Relaxed structures from a DFT study of interstitial H in amorphous InGaZnO4 of low density (5.24 g/cm³)

They can include metastable forms and reference structures, such as a clean host or a free molecule. Learned potentials proposed many of the starting structures, and made any amorphous part.

A periodic cell (Ga24HIn24O96Zn24, charge +1), relaxed in r2SCAN:
169
Lattice="13.4327 0 0 0 13.4327 0 0 0 13.4327" pbc="T T T"
O 3.126 0.338 0.018
O 6.489 5.325 0.021
O 3.752 6.315 0.135
Zn 6.65 3.308 0.319
O 1.758 2.83 0.388
Zn 7.201 12.487 0.42
Ga 3.456 2.074 0.639
In 5.634 7.083 0.761
O 13.2 5.132 0.922
In 9.771 6.387 0.916
O 9.931 8.415 0.939
In 1.484 9.977 0.861
O 12.804 9.578 0.985
H 7.56 5.299 1.208
Ga 8.456 9.43 1.272
In 4.205 12.623 1.43
O 3.29 10.68 1.507
Ga 1.005 3.971 1.644
In 13.061 7.253 1.598
O 7.183 8.148 1.674
O 8.313 5.344 1.858
Zn 2.935 6.607 1.87
O 4.217 1.353 2.127
O 6.453 13.123 2.109
O 6.899 2.814 2.161
O 1.532 7.913 2.183
O 11.218 6.105 2.491
Zn 11.697 4.212 2.608
O 2.259 4.907 2.569
O 13.212 3.061 2.692
O 4.682 7.399 2.723
Ga 12.51 10.121 2.743
O 8.445 10.584 2.671
Ga 5.935 1.424 2.753
O 5.617 10.339 2.874
O 0.849 10.643 3.033
Ga 6.126 8.603 3.11
O 10.143 3.321 3.206
Ga 3.825 10.516 3.28
In 8.11 3.947 3.447
O 12.4 8.326 3.389
O 3.497 12.364 3.508
O 11.273 11.111 3.578
In 6.962 11.768 3.637
Zn 1.398 8.854 3.869
O 0.098 0.174 4.023
Ga 10.974 7.274 3.979
O 9.307 7.997 3.998
Zn 1.493 12.244 4.049
Ga 0.104 2.006 4.194
Zn 2.175 4.508 4.421
In 9.6 10.1 4.38
O 5.929 1.052 4.525
O 3.359 9.258 4.512
O 7.049 5.221 4.644
Zn 11.931 12.662 4.576
Ga 10.312 2.226 4.671
O 1.697 2.67 4.781
O 6.356 8.187 4.859
O 10.365 0.388 4.954
Zn 7.891 6.94 4.972
O 8.497 2.574 5.071
In 4.419 7.417 5.051
Zn 4.35 13.202 5.072
O 8.393 11.625 5.212
O 12.063 2.587 5.284
O 4.076 5.381 5.375
O 5.673 11.805 5.352
O 11.419 6.773 5.686
O 0.96 8.809 5.686
Ga 7.038 1.763 5.808
O 1.2 5.54 5.807
O 2.119 11.702 5.836
In 13.383 7.141 6.134
Zn 5.978 4.833 6.181
O 10.319 9.572 6.264
O 12.356 11.838 6.351
Zn 2.041 1.889 6.492
Ga 7.07 11.956 6.489
Ga 9.567 0.2 6.588
O 3.708 0.717 6.59
In 2.662 9.788 6.598
O 7.712 0.329 6.785
O 5.999 2.911 6.795
O 8.505 6.726 6.755
Zn 10.1 7.74 6.921
O 3.613 7.872 6.997
In 2.852 5.266 7.061
O 0.505 0.975 7.186
Ga 11.069 10.907 7.22
In 0.715 12.279 7.229
In 12.326 2.26 7.349
O 10.14 1.832 7.42
O 3.064 3.269 7.492
Ga 4.514 2.156 7.558
O 10.053 12.352 7.836
O 5.873 5.613 8.016
O 7.124 11.249 8.109
O 12.987 7.541 8.203
O 1.129 10.17 8.173
O 3.938 10.969 8.185
Zn 3.626 12.953 8.21
O 12.881 3.927 8.518
In 7.474 7.036 8.481
O 2.225 6.017 8.834
O 11.522 10.001 8.78
O 9.469 7.962 8.912
Ga 13.197 9.221 8.941
Ga 9.206 2.174 8.981
In 4.188 7.426 9.006
Zn 5.681 10.289 8.995
O 1.789 12.693 8.996
O 4.424 1.133 9.079
O 6.031 8.379 9.051
Zn 8.393 12.146 9.138
In 0.063 5.809 9.195
Zn 6.674 4.285 9.274
O 12.179 1.535 9.396
O 7.505 2.543 9.464
Zn 10.982 13.34 9.586
Zn 0.385 0.442 9.729
O 9.125 0.428 9.848
In 2.486 10.722 9.776
Ga 10.1 9.424 9.863
Ga 11.935 3.34 10.079
O 8.165 5.608 10.117
O 12.513 12.393 10.095
O 10.107 3.213 10.213
O 11.713 5.454 10.317
O 3.315 8.911 10.299
O 9.202 10.916 10.396
O 5.263 4.001 10.524
Zn 2.489 5.197 10.606
In 9.982 6.571 10.554
O 0.153 9.493 10.733
O 6.039 11.112 10.743
In 4.398 2.195 10.855
O 3.966 6.476 10.944
O 2.572 3.343 11.112
O 0.798 6.07 11.196
O 3.263 12.085 11.224
In 7.719 1.194 11.299
O 10.545 8.426 11.319
O 5.697 0.686 11.543
O 1.09 0.88 11.509
Zn 8.848 4.165 11.472
Ga 5.054 12.403 11.561
O 12.931 3.383 11.696
In 12.719 11.203 11.706
Zn 0.593 7.925 11.829
Ga 1.141 2.634 12.023
Ga 3.598 8.049 11.994
Ga 9.243 11.402 12.173
In 4.783 4.983 12.26
Ga 2.006 12.934 12.29
In 12.457 5.363 12.352
Zn 6.193 10.065 12.366
O 7.965 2.839 12.478
O 10.146 5.459 12.538
O 8.447 13.029 12.537
O 5.244 8.502 12.713
O 10.942 10.975 12.707
O 2.066 8.583 12.847
O 0.918 11.607 12.913
O 12.476 7.37 13.027
O 4.708 2.973 13.089
Zn 11.266 9.014 13.076
O 7.98 10.441 13.223
O 5.436 11.852 13.313

A periodic cell (Ga24HIn24O96Zn24, charge +1), relaxed in HSE06:
169
Lattice="13.4327 0 0 0 13.4327 0 0 0 13.4327" pbc="T T T"
O 3.117 0.326 0.042
O 6.474 5.332 0.026
O 3.75 6.279 0.155
Zn 6.658 3.32 0.315
O 1.778 2.828 0.377
Zn 7.207 12.477 0.436
Ga 3.474 2.062 0.63
In 5.612 7.079 0.758
O 13.174 5.099 0.903
In 9.792 6.365 0.918
O 9.909 8.383 0.927
In 1.489 9.966 0.862
O 12.815 9.578 0.967
H 7.566 5.309 1.185
Ga 8.446 9.406 1.267
In 4.201 12.621 1.44
O 3.274 10.692 1.519
Ga 0.98 3.94 1.615
In 13.078 7.219 1.594
O 7.162 8.141 1.661
O 8.324 5.325 1.824
Zn 2.947 6.581 1.902
O 4.245 1.339 2.109
O 6.473 13.109 2.132
O 6.909 2.804 2.154
O 1.526 7.887 2.181
O 11.224 6.08 2.494
Zn 11.671 4.171 2.565
O 2.174 4.908 2.584
Ga 5.955 1.414 2.749
O 13.196 3.031 2.672
O 4.679 7.395 2.714
Ga 12.512 10.097 2.721
O 8.444 10.552 2.668
O 5.608 10.33 2.875
O 0.845 10.62 3.023
Ga 6.106 8.59 3.093
O 10.123 3.275 3.16
Ga 3.825 10.522 3.284
In 8.112 3.94 3.423
O 12.406 8.3 3.356
O 3.493 12.366 3.509
O 11.27 11.07 3.564
In 6.97 11.731 3.629
Zn 1.406 8.848 3.862
O 0.058 0.135 3.97
Ga 10.993 7.256 3.975
O 9.338 7.989 4.004
Zn 1.481 12.231 4.029
Ga 0.05 1.952 4.169
Zn 1.893 4.491 4.395
In 9.601 10.08 4.374
O 5.921 1.091 4.523
O 3.358 9.271 4.518
Ga 10.295 2.206 4.639
Zn 11.902 12.626 4.567
O 7.118 5.207 4.652
O 1.626 2.64 4.755
O 6.375 8.208 4.839
O 10.359 0.378 4.963
Zn 7.9 6.946 4.974
Zn 4.38 13.226 5.05
O 8.503 2.572 5.056
In 4.452 7.498 5.135
O 8.388 11.588 5.192
O 12.033 2.577 5.263
O 5.695 11.828 5.335
O 4.192 5.496 5.491
O 11.438 6.785 5.688
O 0.972 8.792 5.683
Ga 7.047 1.772 5.8
O 1.192 5.564 5.83
O 2.077 11.697 5.832
Zn 6.034 4.856 6.205
In 13.377 7.165 6.165
O 10.317 9.582 6.263
O 12.351 11.826 6.355
Zn 2.04 1.876 6.457
Ga 7.09 11.96 6.473
Ga 9.582 0.222 6.608
O 3.708 0.724 6.571
In 2.628 9.817 6.605
O 7.729 0.33 6.757
O 6.011 2.909 6.792
O 8.486 6.773 6.77
Zn 10.09 7.755 6.92
In 2.869 5.248 7.035
O 3.632 7.986 7.044
O 0.468 0.98 7.088
Ga 11.063 10.906 7.226
In 0.697 12.309 7.214
In 12.324 2.272 7.331
O 10.147 1.84 7.444
O 3.056 3.264 7.438
Ga 4.513 2.169 7.524
O 10.063 12.361 7.839
O 5.946 5.613 8.053
O 7.126 11.279 8.101
O 13.019 7.55 8.224
O 1.127 10.185 8.206
O 3.942 11.016 8.188
Zn 3.618 12.993 8.209
O 12.87 3.938 8.499
In 7.483 7.045 8.51
O 2.234 6.001 8.799
O 11.516 9.996 8.782
O 9.475 7.958 8.932
Ga 9.216 2.175 9.005
In 4.18 7.467 9.022
Ga 13.196 9.235 8.97
Zn 5.696 10.305 8.986
O 1.764 12.72 8.97
O 4.41 1.179 9.06
O 6.031 8.386 9.053
Zn 8.419 12.135 9.137
In 0.07 5.806 9.191
Zn 6.71 4.302 9.324
O 12.208 1.536 9.374
O 7.525 2.547 9.497
Zn 10.99 13.36 9.606
Zn 0.374 0.421 9.783
In 2.516 10.762 9.753
O 9.127 0.431 9.862
Ga 10.106 9.417 9.879
Ga 11.957 3.334 10.067
O 10.138 3.201 10.225
O 8.199 5.615 10.151
O 12.492 12.405 10.173
O 11.723 5.458 10.312
O 3.294 8.94 10.301
O 9.198 10.902 10.409
O 5.268 4.027 10.548
Zn 2.499 5.206 10.584
In 9.999 6.567 10.559
In 4.423 2.218 10.835
O 0.086 9.48 10.769
O 6.004 11.107 10.755
O 3.955 6.499 10.948
O 2.59 3.348 11.104
O 0.798 6.072 11.174
O 3.25 12.112 11.217
In 7.725 1.19 11.313
O 10.537 8.411 11.328
O 5.699 0.69 11.504
O 1.097 0.883 11.537
Zn 8.898 4.148 11.502
Ga 5.046 12.414 11.567
O 12.959 3.39 11.672
Zn 0.588 7.92 11.839
In 12.712 11.196 11.755
Ga 1.165 2.641 12.013
Ga 3.591 8.074 11.983
Ga 9.238 11.395 12.184
In 4.772 4.989 12.274
In 12.465 5.357 12.335
Ga 2.002 12.932 12.312
Zn 6.183 10.068 12.375
O 7.98 2.825 12.486
O 10.182 5.449 12.549
O 8.443 13.021 12.54
O 5.224 8.504 12.724
O 10.93 10.96 12.718
O 2.066 8.58 12.851
O 0.921 11.603 12.927
O 12.486 7.347 13.043
O 4.711 2.969 13.08
Zn 11.258 8.991 13.086
O 7.973 10.437 13.231
O 5.429 11.88 13.319

A periodic cell (Ga24HIn24O96Zn24, net moment 1 μB), relaxed in r2SCAN:
169
Lattice="13.4327 0 0 0 13.4327 0 0 0 13.4327" pbc="T T T"
O 3.036 0.299 0.079
O 3.824 6.254 0.148
O 1.696 2.82 0.37
Zn 7.186 12.495 0.423
Ga 3.41 2.062 0.597
Zn 7.35 3.857 0.57
In 5.728 6.999 0.735
H 10.728 3.856 0.827
O 13.161 5.114 0.925
O 9.901 8.388 0.913
In 1.479 9.937 0.867
In 9.623 6.36 0.963
O 12.787 9.565 1.013
Ga 8.457 9.436 1.268
In 4.196 12.633 1.437
O 3.269 10.686 1.515
Ga 0.981 3.957 1.647
In 13.018 7.244 1.614
O 7.203 8.139 1.688
O 8.301 5.144 1.785
Zn 2.946 6.604 1.829
O 4.236 1.385 2.077
O 6.445 13.132 2.109
O 6.986 2.835 2.193
O 1.516 7.89 2.178
Zn 11.601 4.156 2.324
O 11.212 6.139 2.471
O 2.231 4.913 2.555
Ga 5.959 1.475 2.688
O 13.172 3.062 2.684
O 4.693 7.372 2.704
O 8.452 10.596 2.665
Ga 12.51 10.117 2.77
O 5.605 10.35 2.862
O 0.849 10.635 3.049
Ga 6.094 8.603 3.079
O 10.179 3.335 3.274
Ga 3.812 10.53 3.283
O 12.398 8.331 3.429
In 8.145 4.009 3.506
O 3.486 12.382 3.51
O 11.271 11.12 3.591
In 6.959 11.771 3.627
Zn 1.396 8.832 3.865
O 0.086 0.18 4.027
Ga 10.964 7.254 3.976
O 9.304 8.006 4.003
Zn 1.481 12.247 4.056
Ga 0.08 2.021 4.18
Zn 2.162 4.514 4.407
In 9.597 10.103 4.382
O 5.926 1.111 4.482
O 3.355 9.258 4.504
Zn 11.918 12.677 4.587
Ga 10.326 2.239 4.722
O 7.024 5.263 4.676
O 1.686 2.67 4.753
O 6.337 8.223 4.84
O 10.344 0.392 4.967
Zn 7.869 6.982 4.981
In 4.418 7.412 5.035
Zn 4.376 13.267 5.024
O 8.518 2.625 5.133
O 8.377 11.618 5.214
O 12.077 2.56 5.33
O 5.666 11.842 5.335
O 4.05 5.381 5.357
O 11.395 6.779 5.698
O 0.966 8.784 5.686
Ga 7.029 1.789 5.785
O 1.181 5.532 5.804
O 2.093 11.683 5.839
In 13.363 7.13 6.13
Zn 5.945 4.838 6.184
O 10.309 9.59 6.273
O 12.332 11.865 6.371
Zn 2.027 1.886 6.462
Ga 7.053 11.973 6.486
Ga 9.549 0.206 6.603
O 3.696 0.715 6.566
In 2.655 9.774 6.599
O 7.691 0.347 6.766
O 5.987 2.914 6.807
O 8.494 6.76 6.756
Zn 10.095 7.76 6.929
O 3.618 7.865 6.991
In 2.838 5.275 7.053
O 0.521 0.965 7.208
Ga 11.047 10.927 7.234
In 0.705 12.267 7.24
O 10.13 1.822 7.443
In 12.335 2.239 7.381
O 3.051 3.272 7.449
Ga 4.491 2.152 7.554
O 10.015 12.357 7.856
O 5.84 5.644 8.002
O 7.086 11.288 8.118
O 12.977 7.53 8.202
O 1.124 10.155 8.172
O 3.918 10.957 8.187
Zn 3.598 12.936 8.184
O 12.882 3.923 8.529
In 7.46 7.048 8.48
O 2.224 6.024 8.831
O 11.524 10.01 8.781
O 9.45 8.003 8.917
Ga 13.191 9.208 8.938
Ga 9.175 2.178 8.989
In 4.177 7.408 9.017
Zn 5.662 10.287 9
O 1.767 12.668 9.014
O 4.381 1.106 9.055
O 6.015 8.384 9.05
Zn 6.6 4.283 9.245
In 0.069 5.804 9.208
Zn 8.344 12.178 9.171
O 12.171 1.528 9.419
O 7.494 2.589 9.517
Zn 10.944 13.354 9.62
Zn 0.366 0.416 9.754
In 2.476 10.701 9.795
O 9.085 0.453 9.881
Ga 10.093 9.459 9.864
Ga 11.924 3.35 10.081
O 8.165 5.634 10.061
O 12.466 12.385 10.113
O 10.101 3.246 10.165
O 11.702 5.48 10.307
O 3.327 8.9 10.323
O 5.099 3.989 10.375
O 9.195 10.949 10.407
Zn 2.502 5.148 10.593
In 9.976 6.61 10.553
O 0.176 9.482 10.725
In 4.293 2.169 10.832
O 6.026 11.096 10.751
O 2.398 3.27 10.941
O 3.953 6.451 10.952
O 0.798 6.042 11.201
O 3.251 12.091 11.23
O 10.579 8.46 11.302
In 7.69 1.26 11.376
Zn 8.824 4.213 11.378
O 5.687 0.683 11.488
Ga 5.05 12.407 11.55
O 1.017 0.837 11.554
O 12.852 3.377 11.725
In 12.696 11.169 11.704
Zn 0.624 7.901 11.822
Ga 1.07 2.617 12.012
Ga 3.628 8.006 12.02
In 4.826 4.902 12.218
Ga 9.234 11.421 12.191
Ga 1.973 12.902 12.307
In 12.411 5.379 12.353
Zn 6.165 10.063 12.385
O 8.07 2.91 12.508
O 10.118 5.531 12.519
O 8.443 13.053 12.559
O 10.927 10.969 12.728
O 5.248 8.496 12.763
O 4.5 2.921 12.889
O 2.088 8.539 12.866
O 0.904 11.546 12.901
O 12.514 7.383 13.019
O 6.581 5.441 13.126
Zn 11.261 8.988 13.089
O 7.965 10.458 13.23
O 5.421 11.869 13.31

A periodic cell (Ga24HIn24O96Zn24, net moment 1 μB), relaxed in HSE06:
169
Lattice="13.4327 0 0 0 13.4327 0 0 0 13.4327" pbc="T T T"
O 3.02 0.287 0.106
O 3.802 6.253 0.142
O 1.703 2.815 0.359
Zn 7.188 12.491 0.436
Ga 3.413 2.048 0.592
Zn 7.356 3.85 0.567
In 5.697 7.012 0.726
H 10.663 3.573 0.808
O 13.145 5.102 0.897
O 9.882 8.365 0.908
In 1.483 9.935 0.864
In 9.642 6.347 0.951
O 12.799 9.573 0.991
Ga 8.444 9.418 1.264
In 4.191 12.631 1.444
O 3.258 10.694 1.524
Ga 0.955 3.943 1.606
In 13.037 7.219 1.6
O 7.185 8.132 1.675
O 8.369 5.097 1.764
Zn 2.955 6.585 1.852
O 4.256 1.371 2.06
O 6.46 13.12 2.131
O 6.979 2.83 2.195
O 1.51 7.874 2.172
Zn 11.607 4.16 2.404
O 11.219 6.116 2.473
O 2.167 4.912 2.556
Ga 5.968 1.464 2.69
O 13.175 3.053 2.68
O 4.691 7.366 2.686
Ga 12.512 10.1 2.744
O 8.453 10.572 2.66
O 5.601 10.334 2.864
O 0.845 10.618 3.037
Ga 6.077 8.583 3.065
O 10.161 3.263 3.23
Ga 3.816 10.531 3.283
O 12.405 8.312 3.389
In 8.156 3.987 3.489
O 3.485 12.378 3.51
O 11.271 11.085 3.577
In 6.964 11.735 3.619
Zn 1.402 8.833 3.855
O 0.054 0.148 3.981
Ga 10.983 7.249 3.968
O 9.332 8.002 4.007
Zn 1.473 12.235 4.035
Ga 0.04 1.973 4.162
Zn 1.907 4.497 4.372
In 9.6 10.088 4.374
O 5.915 1.135 4.483
O 3.355 9.267 4.507
Zn 11.898 12.643 4.581
Ga 10.31 2.208 4.698
O 1.629 2.643 4.742
O 7.102 5.241 4.688
O 6.352 8.229 4.822
O 10.341 0.373 4.983
Zn 7.883 6.982 4.985
Zn 4.397 13.275 5.014
O 8.521 2.608 5.125
In 4.444 7.488 5.122
O 8.369 11.58 5.195
O 12.052 2.55 5.312
O 5.686 11.852 5.32
O 4.157 5.487 5.469
O 11.417 6.79 5.691
O 0.979 8.77 5.68
Ga 7.033 1.789 5.781
O 1.176 5.554 5.813
O 2.059 11.683 5.835
Zn 6 4.859 6.206
In 13.362 7.154 6.153
O 10.314 9.601 6.266
Zn 2.031 1.871 6.441
O 12.332 11.853 6.376
Ga 7.071 11.969 6.471
Ga 9.558 0.224 6.624
O 3.699 0.716 6.557
In 2.623 9.805 6.605
O 7.703 0.34 6.745
O 5.996 2.908 6.803
O 8.482 6.808 6.773
Zn 10.091 7.777 6.926
In 2.847 5.245 7.028
O 3.638 7.981 7.038
O 0.487 0.969 7.13
Ga 11.044 10.928 7.238
In 0.692 12.294 7.229
In 12.333 2.253 7.364
O 3.047 3.261 7.415
O 10.135 1.828 7.462
Ga 4.495 2.158 7.53
O 10.024 12.364 7.859
O 5.913 5.645 8.034
O 7.094 11.306 8.108
O 13.004 7.546 8.213
O 1.124 10.171 8.199
O 3.921 10.999 8.193
Zn 3.593 12.971 8.194
O 12.872 3.938 8.507
In 7.474 7.058 8.509
O 2.226 6.015 8.786
O 11.517 10.011 8.782
O 9.459 8.004 8.934
O 4.376 1.146 9.048
Ga 9.184 2.183 9.009
In 4.171 7.451 9.03
Ga 13.188 9.227 8.96
Zn 5.677 10.302 8.991
O 1.745 12.69 8.993
O 6.018 8.39 9.055
In 0.07 5.81 9.198
Zn 8.366 12.171 9.168
Zn 6.632 4.306 9.297
O 12.194 1.534 9.396
O 7.515 2.598 9.546
Zn 10.95 13.378 9.636
Zn 0.354 0.401 9.796
In 2.505 10.735 9.776
O 9.087 0.459 9.892
Ga 10.096 9.459 9.877
Ga 11.945 3.351 10.066
O 8.196 5.648 10.095
O 10.131 3.24 10.168
O 12.448 12.4 10.18
O 11.71 5.491 10.297
O 3.303 8.924 10.326
O 5.113 4.013 10.407
O 9.191 10.942 10.42
Zn 2.506 5.163 10.561
In 9.992 6.615 10.562
In 4.313 2.194 10.82
O 0.112 9.48 10.752
O 5.997 11.103 10.758
O 2.414 3.284 10.933
O 3.943 6.47 10.944
O 0.797 6.056 11.173
O 3.242 12.12 11.222
O 10.559 8.456 11.314
In 7.694 1.263 11.385
Zn 8.88 4.202 11.4
O 5.692 0.693 11.465
O 1.029 0.847 11.571
Ga 5.045 12.424 11.554
O 12.877 3.39 11.7
In 12.688 11.171 11.744
Zn 0.615 7.909 11.826
Ga 1.09 2.628 11.998
Ga 3.614 8.017 12.016
In 4.803 4.909 12.236
Ga 9.229 11.42 12.201
In 12.423 5.384 12.333
Ga 1.969 12.905 12.322
Zn 6.158 10.07 12.384
O 8.096 2.899 12.513
O 10.153 5.526 12.523
O 8.438 13.051 12.562
O 10.916 10.964 12.737
O 5.231 8.502 12.757
O 4.479 2.92 12.879
O 2.081 8.551 12.862
O 0.905 11.549 12.909
O 12.515 7.372 13.027
Zn 11.25 8.975 13.099
O 6.539 5.433 13.168
O 7.958 10.456 13.235
O 5.412 11.897 13.314

A periodic cell (Ga24HIn24O96Zn24, charge -1), relaxed in r2SCAN:
169
Lattice="13.4327 0 0 0 13.4327 0 0 0 13.4327" pbc="T T T"
O 3.059 0.296 0.109
O 3.726 6.252 0.146
O 1.786 2.864 0.381
H 10.873 3.289 0.381
Zn 7.224 3.886 0.503
Zn 7.195 12.383 0.452
Ga 3.466 2.051 0.62
In 5.656 6.997 0.699
O 13.179 5.1 0.851
O 9.901 8.385 0.916
In 1.45 9.951 0.862
In 9.624 6.364 0.989
O 12.758 9.636 0.952
Ga 8.439 9.401 1.264
In 4.216 12.618 1.445
O 3.244 10.698 1.504
Ga 0.959 3.952 1.649
In 13.003 7.165 1.609
O 8.266 5.123 1.702
O 7.164 8.122 1.652
Zn 2.902 6.619 1.847
Zn 11.493 3.907 1.966
O 4.264 1.368 2.11
O 7.019 2.786 2.103
O 1.471 7.926 2.138
O 6.455 13.091 2.106
O 11.198 6.037 2.437
O 13.133 2.969 2.565
O 2.119 4.98 2.583
O 4.65 7.394 2.642
Ga 6.002 1.447 2.67
Ga 12.467 10.107 2.719
O 8.433 10.561 2.657
O 5.578 10.35 2.859
Ga 6.049 8.59 3.039
O 0.805 10.649 3.025
O 10.143 3.235 3.141
O 12.336 8.302 3.348
Ga 3.781 10.532 3.266
In 8.16 3.979 3.43
O 3.482 12.387 3.51
O 11.246 11.094 3.596
In 6.95 11.739 3.641
Zn 1.34 8.843 3.835
Ga 10.95 7.171 3.938
O 0.044 0.182 3.993
O 9.29 7.946 3.967
Zn 1.451 12.265 4.016
Ga 0.056 2.031 4.123
Zn 2.133 4.591 4.445
In 9.583 10.046 4.375
O 5.999 1.099 4.462
O 3.294 9.263 4.462
Ga 10.337 2.248 4.641
O 6.994 5.221 4.577
Zn 11.899 12.654 4.593
O 1.656 2.712 4.679
O 6.311 8.213 4.798
Zn 7.827 6.939 4.914
O 10.37 0.419 5.026
Zn 4.403 13.291 5.003
O 8.56 2.662 5.128
In 4.388 7.458 5.079
O 3.948 5.423 5.183
O 8.373 11.577 5.199
O 12.063 2.604 5.282
O 5.676 11.863 5.353
O 0.85 8.855 5.639
O 11.374 6.768 5.681
Ga 7.07 1.832 5.773
O 2.063 11.737 5.808
O 1.208 5.568 5.902
Zn 5.865 4.864 6.077
In 13.353 7.141 6.118
O 10.265 9.545 6.279
Zn 2.074 1.942 6.377
O 12.322 11.833 6.37
O 3.743 0.775 6.534
In 2.56 9.834 6.542
Ga 7.089 12.016 6.48
Ga 9.589 0.295 6.672
O 5.991 2.972 6.721
O 8.385 6.703 6.71
O 7.73 0.383 6.753
Zn 10.019 7.685 6.932
O 3.512 8.013 6.949
O 0.537 1.004 7.053
In 3.001 5.336 7.067
Ga 11.021 10.889 7.216
In 0.685 12.334 7.217
In 12.366 2.262 7.326
O 3.073 3.308 7.409
Ga 4.536 2.224 7.537
O 10.176 1.857 7.585
O 5.315 5.946 7.659
O 10.052 12.367 7.848
O 7.107 11.347 8.119
Zn 3.656 13 8.138
O 12.942 7.589 8.174
O 1.088 10.227 8.169
O 3.95 11.034 8.16
In 7.281 6.904 8.402
O 12.892 3.931 8.486
O 2.168 6.081 8.773
O 11.472 10.025 8.804
In 4.159 7.466 8.929
O 9.447 7.883 8.867
Ga 13.159 9.258 8.93
O 1.82 12.748 8.945
O 4.433 1.174 9.036
O 6.02 8.405 9.034
Zn 5.687 10.309 8.958
In 0.025 5.844 9.131
Ga 9.329 2.102 9.218
Zn 8.434 12.135 9.166
O 12.288 1.508 9.373
Zn 11.084 13.287 9.59
O 7.602 2.374 9.652
In 2.505 10.777 9.728
Zn 0.465 0.446 9.78
Ga 10.052 9.318 9.841
O 9.257 0.322 9.995
O 8.061 5.701 9.958
Ga 12.046 3.321 10.072
O 12.612 12.377 10.138
O 11.683 5.427 10.271
O 3.309 8.957 10.255
O 9.134 10.812 10.393
O 10.273 3.063 10.508
O 5.36 4.019 10.486
Zn 7.264 4.089 10.539
Zn 2.45 5.266 10.522
In 9.87 6.442 10.569
O 0.12 9.486 10.72
O 6.022 11.092 10.736
In 4.463 2.216 10.818
O 3.933 6.503 10.906
O 2.596 3.422 11.011
O 0.766 6.124 11.127
O 3.252 12.109 11.221
O 10.481 8.326 11.305
In 7.753 1.143 11.434
O 5.726 0.65 11.516
O 1.177 0.931 11.524
Ga 5.05 12.389 11.557
O 13.027 3.435 11.665
In 12.71 11.154 11.742
Zn 0.629 7.951 11.811
Ga 3.608 8.073 11.935
Ga 1.235 2.701 12.009
Ga 9.219 11.352 12.147
In 4.638 4.904 12.23
In 12.472 5.427 12.3
Zn 6.173 10.03 12.335
Ga 2 12.932 12.317
O 8.028 3.011 12.368
Zn 9.887 3.531 12.468
O 10.219 5.535 12.57
O 8.478 12.992 12.622
O 5.214 8.5 12.731
O 10.908 10.922 12.678
O 2.097 8.616 12.817
O 4.594 2.891 12.935
O 0.906 11.608 12.918
O 12.548 7.413 13.018
Zn 11.237 8.939 13.037
O 6.455 5.436 13.076
O 7.95 10.422 13.22
O 5.417 11.834 13.308
